Relaxed crystal structures

Fe5Si3C (P63/mcm), relaxed in PBEsol:
{"group": "P6_3/mcm", "cell": {"a": 6.64, "c": 4.8}, "sites": [["Fe", "4d", "1/3", "2/3", 0], ["Fe", "6g", 0.2262, 0, 0.25], ["Si", "6g", 0.5885, 0, 0.25], ["C", "2b", 0, 0, 0]]}

Mn5CH3 (Cmcm), relaxed in PBEsol:
{"group": "Cmcm", "cell": {"a": 2.623, "b": 8.498, "c": 11.151}, "sites": [["Mn", "4c", 0, 0.1862, 0.25], ["Mn", "8f", 0, 0.3629, 0.5549], ["Mn", "8f", 0, 0.0887, 0.6439], ["H", "4a", 0, 0, 0], ["H", "8f", 0, 0.2743, 0.0969], ["C", "4c", 0, 0.5161, 0.25]]}
